Relaxed crystal structures

Mn5Ir2PtN (P4/mmm), relaxed in r2SCAN:
{"group": "P4/mmm", "cell": {"a": 5.542, "c": 3.801}, "sites": [["Mn", "4j", 0.2578, 0.2578, 0], ["Mn", "1b", 0, 0, 0.5], ["Pt", "1d", 0.5, 0.5, 0.5], ["Ir", "2e", 0, 0.5, 0.5], ["N", "1a", 0, 0, 0]]}

Mn6Ir2N (C2/m), relaxed in r2SCAN:
{"group": "C2/m", "cell": {"a": 9.348, "b": 5.575, "c": 9.354, "beta": 106.76}, "sites": [["Mn", "2a", 0, 0, 0], ["Mn", "2d", 0, 0.5, 0.5], ["Mn", "4e", 0.25, 0.25, 0], ["Mn", "4f", 0.25, 0.25, 0.5], ["Mn", "4i", 0.2422, 0, 0.7568], ["Mn", "8j", 0.0002, 0.2465, 0.7534], ["Ir", "2b", 0, 0.5, 0], ["Ir", "2c", 0, 0, 0.5], ["Ir", "4i", 0.2514, 0, 0.243], ["N", "4i", 0.3682, 0, 0.6239]]}

Mn6Ir2N (I4/mmm), relaxed in r2SCAN:
{"group": "I4/mmm", "cell": {"a": 3.907, "c": 15.353}, "sites": [["Mn", "4c", 0, 0.5, 0], ["Mn", "4e", 0, 0, 0.1287], ["Mn", "4d", 0, 0.5, 0.25], ["Ir", "4e", 0, 0, 0.3718], ["N", "2a", 0, 0, 0]]}

Mn6Ir2N (Pmma), relaxed in r2SCAN:
{"group": "Pmma", "cell": {"a": 5.533, "b": 3.852, "c": 10.996}, "sites": [["Mn", "2a", 0, 0, 0], ["Mn", "4i", 0.5073, 0, 0.2519], ["Mn", "2c", 0, 0, 0.5], ["Mn", "2f", 0.25, 0.5, 0.1352], ["Mn", "2f", 0.25, 0.5, 0.6251], ["Ir", "2f", 0.25, 0.5, 0.3812], ["Ir", "2f", 0.25, 0.5, 0.8708], ["N", "2e", 0.25, 0, 0.1223]]}

Mn6RhIrN (Pmmm), relaxed in r2SCAN:
{"group": "Pmmm", "cell": {"a": 5.422, "b": 5.447, "c": 3.914}, "sites": [["Mn", "4y", 0.2573, 0.2596, 0], ["Mn", "1c", 0, 0, 0.5], ["Mn", "1h", 0.5, 0.5, 0.5], ["Ir", "1g", 0, 0.5, 0.5], ["Rh", "1d", 0.5, 0, 0.5], ["N", "1a", 0, 0, 0]]}

Mn6Ir2N (P4/mmm), relaxed in PBE:
{"group": "P4/mmm", "cell": {"a": 3.781, "c": 7.479}, "sites": [["Mn", "2f", 0, 0.5, 0], ["Mn", "2h", 0.5, 0.5, 0.2654], ["Mn", "2e", 0, 0.5, 0.5], ["Ir", "2g", 0, 0, 0.2604], ["N", "1c", 0.5, 0.5, 0]]}
